Relaxed structures: P63/mmc Ti2AlN(0001) on Fm-3m BaO(100)

12 cells of Ti2AlN(0001) on 6 of BaO(100), with [11-20] along [01-3]; the film is strained by +3.1% and −3.7% in the plane and +0.3% along its normal. The learned potential PET-MAD placed the film on the substrate, for up to three pairs of terminations. DFT then relaxed up to 6 Å on each side of the interface, with the rest of the substrate held and the rest of the film rigid, and the same atoms of each slab alone.

The interface (24 Al, 42 Ba, 24 N, 42 O and 48 Ti atoms), relaxed in r2SCAN+rVV10:
180
Lattice="3.9007 7.8013 0 -7.8013 7.8013 0 0 0 44.8" pbc="T T F"
Ba 0 3.9 6.66
Ba -3.901 7.8 6.66
Ba 0 7.8 6.66
Ba 3.9 7.8 6.66
Ba -3.901 11.701 6.66
Ba -0.001 11.701 6.66
O -1.955 5.843 6.798
O 1.946 5.843 6.798
O -5.856 9.743 6.798
O -1.955 9.743 6.798
O 1.945 9.743 6.798
O -1.955 13.644 6.798
O -0.007 3.905 9.332
O -3.908 7.806 9.332
O -0.007 7.806 9.332
O 3.893 7.806 9.332
O -3.908 11.706 9.332
O -0.007 11.706 9.332
Ba -1.947 1.954 9.39
Ba -5.848 5.855 9.39
Ba -1.947 5.855 9.39
Ba 1.953 5.855 9.39
Ba -5.848 9.755 9.39
Ba -1.947 9.755 9.39
Ba 0 0 12.17
O -1.95 1.95 12.17
Ba -3.901 3.901 12.17
Ba 0 3.901 12.17
O -5.851 5.851 12.17
O -1.95 5.851 12.17
O 1.95 5.851 12.17
Ba -3.901 7.801 12.17
Ba 0 7.801 12.17
O -5.851 9.752 12.17
O -1.95 9.752 12.17
Ba -3.901 11.702 12.17
O 0 0 14.928
Ba -1.95 1.95 14.928
O -3.901 3.901 14.928
O 0 3.901 14.928
Ba -5.851 5.851 14.928
Ba -1.95 5.851 14.928
Ba 1.95 5.851 14.928
O -3.901 7.801 14.928
O 0 7.801 14.928
Ba -5.851 9.752 14.928
Ba -1.95 9.752 14.928
O -3.901 11.702 14.928
Ba 0 0 17.686
O -1.95 1.95 17.686
Ba -3.901 3.901 17.686
Ba 0 3.901 17.686
O -5.851 5.851 17.686
O -1.95 5.851 17.686
O 1.95 5.851 17.686
Ba -3.901 7.801 17.686
Ba 0 7.801 17.686
O -5.851 9.752 17.686
O -1.95 9.752 17.686
Ba -3.901 11.702 17.686
Ba 1.958 9.733 20.349
Ba -5.828 5.828 20.406
O -3.827 3.86 20.544
Ba -1.953 5.827 20.455
Ba 1.972 5.833 20.453
O -3.9 7.775 20.489
O 0.079 7.828 20.535
O 3.858 7.8 20.547
Ba -5.84 9.736 20.456
Ba -1.935 9.736 20.458
O -3.871 11.69 20.502
O -0.06 3.825 20.552
O -5.806 5.82 22.981
O 1.948 5.754 22.99
O -1.957 5.858 23.008
O -5.917 9.709 22.984
O -1.85 9.719 22.985
Ba 0.221 3.982 23.326
Ba -4.023 4.075 23.334
Ba -0.216 7.624 23.309
Ba -3.885 7.871 23.308
Ba -3.868 11.591 23.301
Ba -3.691 15.351 23.296
O -2.208 2.966 25.74
Ti -3.627 3.776 26.916
Ti -0.787 3.798 26.901
Ti -5.302 6.387 26.939
Ti -2.38 6.436 26.948
Ti 1.837 9.092 26.857
Ti 0.535 6.422 26.96
Ti -6.906 8.997 26.958
Ti -4.009 9.005 26.98
Ti -1.113 8.996 26.965
Ti -5.647 11.617 26.969
Ti -2.701 11.604 26.98
Ti -4.344 14.223 26.962
N -0.633 2.085 28.059
N -2.258 4.686 28.075
N 0.666 4.688 28.09
N -6.815 7.278 28.082
N -3.89 7.267 28.091
N -0.956 7.28 28.099
N 1.963 7.286 28.069
N -5.514 9.889 28.091
N -2.588 9.886 28.099
N 0.337 9.879 28.078
N -4.213 12.483 28.093
N -1.289 12.481 28.091
Ti -3.772 5.544 29.247
Ti 0.47 8.153 29.245
Ti 3.37 8.159 29.24
Ti -2.14 2.949 29.25
Ti 0.772 2.952 29.251
Ti -0.843 5.545 29.256
Ti 2.08 5.555 29.258
Ti -5.398 8.145 29.259
Ti -2.472 8.147 29.268
Ti -4.101 10.753 29.265
Ti -1.167 10.755 29.258
Ti -2.799 13.358 29.258
Al -3.619 3.844 31.494
Al -0.694 3.844 31.494
Al -5.245 6.445 31.494
Al -2.319 6.445 31.494
Al 0.606 6.445 31.494
Al -6.87 9.045 31.494
Al -3.944 9.045 31.494
Al -1.019 9.045 31.494
Al 1.907 9.045 31.494
Al -5.57 11.646 31.494
Al -2.644 11.646 31.494
Al -4.269 14.246 31.494
Ti -2.123 2.967 33.704
Ti 0.803 2.967 33.704
Ti -3.748 5.567 33.704
Ti -0.822 5.567 33.704
Ti 2.103 5.568 33.704
Ti -5.373 8.168 33.704
Ti -2.448 8.168 33.704
Ti 0.478 8.168 33.704
Ti 3.403 8.168 33.704
Ti -4.073 10.768 33.704
Ti -1.147 10.768 33.704
Ti -2.773 13.369 33.704
N -0.613 2.097 34.872
N -2.239 4.697 34.872
N 0.687 4.697 34.872
N -6.789 7.297 34.872
N -3.864 7.298 34.872
N -0.938 7.298 34.872
N 1.987 7.298 34.872
N -5.489 9.898 34.872
N -2.564 9.898 34.872
N 0.362 9.898 34.872
N -4.189 12.498 34.872
N -1.263 12.498 34.872
Ti -3.653 3.825 36.042
Ti -0.728 3.826 36.042
Ti -5.279 6.426 36.042
Ti -2.353 6.426 36.042
Ti 0.572 6.426 36.042
Ti -6.904 9.026 36.042
Ti -3.979 9.026 36.042
Ti -1.053 9.026 36.042
Ti 1.872 9.026 36.042
Ti -5.604 11.627 36.042
Ti -2.678 11.627 36.042
Ti -4.304 14.227 36.042
Al -2.165 2.949 38.279
Al 0.76 2.949 38.279
Al -3.79 5.55 38.279
Al -0.865 5.55 38.279
Al 2.061 5.55 38.279
Al -5.416 8.15 38.279
Al -2.49 8.15 38.279
Al 0.435 8.15 38.279
Al 3.361 8.15 38.279
Al -4.116 10.751 38.279
Al -1.19 10.751 38.279
Al -2.815 13.351 38.279

The strained slab of P63/mmc Ti2AlN(0001) alone (24 Al, 24 N and 48 Ti atoms), relaxed in r2SCAN+rVV10:
96
Lattice="3.9007 7.8013 0 -7.8013 7.8013 0 0 0 25.6" pbc="T T F"
Ti -3.687 3.773 7.132
Ti -0.761 3.773 7.132
Ti -5.312 6.373 7.132
Ti -2.386 6.373 7.132
Ti 0.539 6.373 7.132
Ti -6.937 8.974 7.132
Ti -4.012 8.974 7.132
Ti -1.086 8.974 7.132
Ti 1.839 8.974 7.132
Ti -5.637 11.574 7.132
Ti -2.712 11.574 7.132
Ti -4.337 14.175 7.132
N -0.639 2.042 8.266
N -2.264 4.643 8.266
N 0.661 4.643 8.266
N -6.815 7.243 8.266
N -3.89 7.243 8.266
N -0.964 7.243 8.266
N 1.961 7.243 8.266
N -5.515 9.844 8.266
N -2.589 9.844 8.266
N 0.336 9.844 8.266
N -4.215 12.444 8.266
N -1.289 12.444 8.266
Ti -2.149 2.912 9.437
Ti 0.777 2.912 9.437
Ti -3.774 5.512 9.437
Ti -0.848 5.512 9.437
Ti 2.077 5.512 9.437
Ti -5.399 8.113 9.437
Ti -2.474 8.113 9.437
Ti 0.452 8.113 9.437
Ti 3.377 8.113 9.437
Ti -4.099 10.713 9.437
Ti -1.173 10.713 9.437
Ti -2.799 13.313 9.437
Al -3.626 3.804 11.678
Al -0.701 3.804 11.678
Al -5.251 6.404 11.678
Al -2.326 6.404 11.678
Al 0.6 6.404 11.678
Al -6.877 9.005 11.678
Al -3.951 9.005 11.678
Al -1.026 9.005 11.678
Al 1.9 9.005 11.678
Al -5.576 11.605 11.678
Al -2.651 11.605 11.678
Al -4.276 14.206 11.678
Ti -2.129 2.927 13.888
Ti 0.796 2.927 13.888
Ti -3.755 5.527 13.888
Ti -0.829 5.527 13.888
Ti 2.096 5.527 13.888
Ti -5.38 8.128 13.888
Ti -2.454 8.128 13.888
Ti 0.471 8.128 13.888
Ti 3.397 8.128 13.888
Ti -4.08 10.728 13.888
Ti -1.154 10.728 13.888
Ti -2.779 13.329 13.888
N -0.62 2.056 15.055
N -2.245 4.657 15.055
N 0.68 4.657 15.055
N -6.796 7.257 15.055
N -3.87 7.257 15.055
N -0.945 7.257 15.055
N 1.98 7.257 15.055
N -5.496 9.858 15.055
N -2.57 9.858 15.055
N 0.355 9.858 15.055
N -4.195 12.458 15.055
N -1.27 12.458 15.055
Ti -3.66 3.785 16.226
Ti -0.735 3.785 16.226
Ti -5.285 6.386 16.226
Ti -2.36 6.386 16.226
Ti 0.566 6.386 16.226
Ti -6.911 8.986 16.226
Ti -3.985 8.986 16.226
Ti -1.06 8.986 16.226
Ti 1.866 8.986 16.226
Ti -5.611 11.586 16.226
Ti -2.685 11.586 16.226
Ti -4.31 14.187 16.226
Al -2.172 2.909 18.462
Al 0.753 2.909 18.462
Al -3.797 5.51 18.462
Al -0.872 5.51 18.462
Al 2.054 5.51 18.462
Al -5.423 8.11 18.462
Al -2.497 8.11 18.462
Al 0.428 8.11 18.462
Al 3.354 8.11 18.462
Al -4.122 10.71 18.462
Al -1.197 10.71 18.462
Al -2.822 13.311 18.462

The interface (24 Al, 42 Ba, 24 N, 42 O and 48 Ti atoms), relaxed in r2SCAN+rVV10:
180
Lattice="3.9007 7.8013 0 -7.8013 7.8013 0 0 0 44.8" pbc="T T F"
Ba 0 3.9 6.771
Ba -3.901 7.8 6.771
Ba 0 7.8 6.771
Ba 3.9 7.8 6.771
Ba -3.901 11.701 6.771
Ba -0.001 11.701 6.771
O -1.955 5.843 6.909
O 1.946 5.843 6.909
O -5.856 9.743 6.909
O -1.955 9.743 6.909
O 1.945 9.743 6.909
O -1.955 13.644 6.909
O -0.007 3.905 9.442
O -3.908 7.806 9.442
O -0.007 7.806 9.442
O 3.893 7.806 9.442
O -3.908 11.706 9.442
O -0.007 11.706 9.442
Ba -1.947 1.954 9.5
Ba -5.848 5.855 9.5
Ba -1.947 5.855 9.5
Ba 1.953 5.855 9.5
Ba -5.848 9.755 9.5
Ba -1.947 9.755 9.5
Ba 0 0 12.28
O -1.95 1.95 12.28
Ba -3.901 3.901 12.28
Ba 0 3.901 12.28
O -5.851 5.851 12.28
O -1.95 5.851 12.28
O 1.95 5.851 12.28
Ba -3.901 7.801 12.28
Ba 0 7.801 12.28
O -5.851 9.752 12.28
O -1.95 9.752 12.28
Ba -3.901 11.702 12.28
O 0 0 15.039
Ba -1.95 1.95 15.039
O -3.901 3.901 15.039
O 0 3.901 15.039
Ba -5.851 5.851 15.039
Ba -1.95 5.851 15.039
Ba 1.95 5.851 15.039
O -3.901 7.801 15.039
O 0 7.801 15.039
Ba -5.851 9.752 15.039
Ba -1.95 9.752 15.039
O -3.901 11.702 15.039
Ba 0 0 17.797
O -1.95 1.95 17.797
Ba -3.901 3.901 17.797
Ba 0 3.901 17.797
O -5.851 5.851 17.797
O -1.95 5.851 17.797
O 1.95 5.851 17.797
Ba -3.901 7.801 17.797
Ba 0 7.801 17.797
O -5.851 9.752 17.797
O -1.95 9.752 17.797
Ba -3.901 11.702 17.797
Ba -1.948 1.955 20.537
Ba -5.849 5.852 20.47
O -0.009 3.899 20.603
Ba 1.956 5.849 20.554
Ba -1.951 5.854 20.554
O -3.971 7.744 20.639
O -7.737 7.777 20.643
O 0.014 7.81 20.596
Ba -1.956 9.748 20.561
Ba -5.843 9.761 20.561
O -0.058 11.734 20.647
O -3.826 11.762 20.639
O -1.931 1.952 23.092
O -2.022 5.84 23.082
O 2.044 5.88 23.08
O -1.954 9.682 23.085
O -5.836 9.836 23.085
Ba 0.014 3.937 23.327
Ba -0.006 7.77 23.308
Ba -0.076 0.102 23.359
Ba -3.807 7.85 23.39
Ba 0.083 11.612 23.368
Ba -3.991 11.651 23.39
O -5.778 5.855 24.529
Al -1.993 13.641 26.275
Al 0.297 0.714 26.835
Al -2.796 5.744 26.762
Al 2.871 5.889 26.781
Al -1.606 8.457 26.783
Al 1.283 8.489 26.842
Al -4.62 8.617 26.806
Al -3.233 10.979 26.826
Al -0.251 10.971 26.838
Al -1.271 3.247 26.869
Al 1.65 3.305 26.868
Al 0.027 5.851 26.857
Ti -4.379 4.965 28.943
Ti -6.002 7.559 28.949
Ti -3.403 12.775 28.941
Ti -3.073 7.561 28.98
Ti 2.765 7.577 29.042
Ti -1.768 10.152 29.025
Ti 0.183 2.372 29.06
Ti -1.431 4.963 29.057
Ti 1.477 4.98 29.059
Ti -0.147 7.566 29.057
Ti -4.698 10.176 29.057
Ti 1.162 10.166 29.061
N -1.234 1.494 30.226
N -2.879 4.104 30.199
N 0.066 4.095 30.237
N -4.496 6.69 30.152
N -1.576 6.697 30.206
N 1.361 6.698 30.226
N -6.114 9.278 30.202
N -3.193 9.287 30.196
N -0.265 9.295 30.215
N -4.801 11.91 30.202
N -1.893 11.902 30.162
N -3.51 14.493 30.173
Ti -2.007 13.622 31.327
Ti 0.275 0.615 31.372
Ti -1.36 3.223 31.395
Ti 1.576 3.223 31.387
Ti -2.995 5.824 31.358
Ti -0.059 5.826 31.396
Ti 2.88 5.824 31.37
Ti -4.607 8.41 31.357
Ti -1.689 8.42 31.378
Ti 1.242 8.424 31.396
Ti -3.299 11.031 31.361
Ti -0.389 11.031 31.366
Al 0.101 2.328 33.591
Al -4.449 4.928 33.591
Al -1.524 4.928 33.591
Al 1.401 4.928 33.591
Al -6.075 7.528 33.591
Al -3.149 7.529 33.591
Al -0.224 7.529 33.591
Al 2.702 7.529 33.591
Al -4.775 10.129 33.591
Al -1.849 10.129 33.591
Al 1.076 10.129 33.591
Al -3.474 12.729 33.591
Ti 0.234 0.605 35.814
Ti -1.392 3.205 35.814
Ti 1.534 3.206 35.814
Ti -3.017 5.806 35.814
Ti -0.092 5.806 35.814
Ti 2.834 5.806 35.814
Ti -4.642 8.406 35.814
Ti -1.717 8.406 35.814
Ti 1.209 8.406 35.814
Ti -3.342 11.007 35.814
Ti -0.417 11.007 35.814
Ti -2.042 13.607 35.814
N -1.275 1.477 36.976
N -2.9 4.077 36.976
N 0.026 4.077 36.976
N -4.525 6.678 36.976
N -1.6 6.678 36.976
N 1.326 6.678 36.976
N -6.151 9.278 36.976
N -3.225 9.278 36.976
N -0.299 9.278 36.976
N -4.85 11.879 36.976
N -1.925 11.879 36.976
N -3.55 14.479 36.976
Ti 0.133 2.339 38.136
Ti -4.417 4.94 38.136
Ti -1.492 4.94 38.136
Ti 1.434 4.94 38.136
Ti -6.043 7.54 38.136
Ti -3.117 7.54 38.136
Ti -0.192 7.54 38.136
Ti 2.734 7.54 38.136
Ti -4.742 10.14 38.136
Ti -1.817 10.14 38.136
Ti 1.109 10.14 38.136
Ti -3.442 12.741 38.136

The strained slab of P63/mmc Ti2AlN(0001) alone (24 Al, 24 N and 48 Ti atoms), relaxed in r2SCAN+rVV10:
96
Lattice="3.9007 7.8013 0 -7.8013 7.8013 0 0 0 25.6" pbc="T T F"
Al -1.277 3.267 7.125
Al -5.828 5.868 7.125
Al -2.903 5.867 7.125
Al 0.023 5.868 7.125
Al -7.453 8.468 7.125
Al -4.528 8.468 7.125
Al -1.603 8.468 7.125
Al 1.323 8.468 7.125
Al -6.153 11.068 7.125
Al -3.228 11.069 7.125
Al -0.302 11.069 7.125
Al -4.853 13.669 7.125
Ti 0.203 2.381 9.345
Ti -4.347 4.981 9.345
Ti -1.422 4.981 9.345
Ti 1.504 4.981 9.345
Ti -5.973 7.582 9.345
Ti -3.047 7.582 9.345
Ti -0.122 7.582 9.345
Ti 2.804 7.582 9.345
Ti -4.672 10.182 9.345
Ti -1.747 10.182 9.345
Ti 1.179 10.182 9.345
Ti -3.372 12.783 9.345
N -1.216 1.509 10.532
N -2.841 4.109 10.532
N 0.085 4.109 10.532
N -4.466 6.71 10.532
N -1.54 6.71 10.532
N 1.385 6.71 10.532
N -6.091 9.31 10.532
N -3.166 9.31 10.532
N -0.24 9.31 10.532
N -4.791 11.911 10.532
N -1.866 11.911 10.532
N -3.491 14.511 10.532
Ti 0.294 0.637 11.7
Ti -1.331 3.237 11.7
Ti 1.594 3.237 11.7
Ti -2.957 5.838 11.7
Ti -0.031 5.838 11.7
Ti 2.894 5.838 11.7
Ti -4.582 8.438 11.7
Ti -1.656 8.438 11.7
Ti 1.269 8.438 11.7
Ti -3.282 11.039 11.7
Ti -0.356 11.039 11.7
Ti -1.981 13.639 11.7
Al 0.14 2.351 13.92
Al -4.411 4.951 13.92
Al -1.486 4.951 13.92
Al 1.44 4.951 13.92
Al -6.036 7.552 13.92
Al -3.111 7.552 13.92
Al -0.185 7.552 13.92
Al 2.74 7.552 13.92
Al -4.736 10.152 13.92
Al -1.811 10.152 13.92
Al 1.115 10.152 13.92
Al -3.436 12.752 13.92
Ti 0.272 0.628 16.143
Ti -1.353 3.229 16.143
Ti 1.572 3.229 16.143
Ti -2.978 5.829 16.143
Ti -0.053 5.829 16.143
Ti 2.873 5.829 16.143
Ti -4.604 8.43 16.143
Ti -1.678 8.43 16.143
Ti 1.247 8.43 16.143
Ti -3.304 11.03 16.143
Ti -0.378 11.03 16.143
Ti -2.003 13.63 16.143
N -1.236 1.5 17.305
N -2.861 4.1 17.305
N 0.064 4.1 17.305
N -4.487 6.701 17.305
N -1.561 6.701 17.305
N 1.364 6.701 17.305
N -6.112 9.301 17.305
N -3.187 9.301 17.305
N -0.261 9.301 17.305
N -4.812 11.902 17.305
N -1.886 11.902 17.305
N -3.511 14.502 17.305
Ti 0.172 2.362 18.465
Ti -4.379 4.963 18.465
Ti -1.453 4.963 18.465
Ti 1.472 4.963 18.465
Ti -6.004 7.563 18.465
Ti -3.079 7.563 18.465
Ti -0.153 7.563 18.465
Ti 2.772 7.563 18.465
Ti -4.704 10.164 18.465
Ti -1.779 10.164 18.465
Ti 1.147 10.164 18.465
Ti -3.404 12.764 18.465
